Relaxed surfaces of Mg2Rh (I4/mmm)

Miller indices refer to the conventional cell with roughly a = 3.2 Å, c = 10.1 Å. A slab's termination, or an adsorbate's site, needn't be the most stable one. Unless it was free, the lattice is the bulk crystal's, which may come from another functional.

A (110) slab (8 Mg and 4 Rh atoms), relaxed in RPBE:
12
Lattice="4.5717 0 0 -2.2858 5.146 0 0 0 21.1975" pbc="T T F"
Mg 2.286 1.499 7.139
Mg 0 3.647 7.139
Rh 0 0 7.301
Rh 2.286 0 9.437
Mg 0 1.474 9.485
Mg 2.286 3.672 9.485
Mg 2.286 1.474 11.713
Mg 0 3.672 11.713
Rh 0 0 11.76
Rh 2.286 0 13.897
Mg 0 1.499 14.058
Mg 2.286 3.647 14.058

A (110) slab with CO added as an adsorbate (1 C, 16 Mg, 1 O and 8 Rh atoms), relaxed in RPBE with the first 12 atoms held:
26
Lattice="2.2858 5.146 0 -6.8575 5.146 0 0 0 21.1975" pbc="T T F"
Mg -4.572 3.647 5.889
Mg 0 3.647 5.889
Mg -4.572 6.645 5.889
Mg 0 6.645 5.889
Rh 0 0 6.051
Rh -2.286 5.146 6.051
Mg 0 1.474 8.235
Mg -2.286 3.672 8.235
Rh -4.572 5.146 8.187
Rh 0 5.146 8.187
Mg -2.286 6.62 8.235
Mg -4.572 8.818 8.235
Mg -4.572 3.677 10.471
Mg 0.005 3.662 10.473
Rh -2.259 5.14 10.51
Rh 2.259 5.152 10.51
Mg -4.571 6.615 10.472
Mg -0.005 6.63 10.472
Rh -4.572 5.145 12.639
Mg -0.004 1.468 12.825
Mg -2.282 3.677 12.825
Rh -0.001 5.147 12.839
Mg -2.286 6.653 12.821
Mg -4.574 8.786 12.821
C 0 5.146 14.702
O -0.002 5.141 15.873
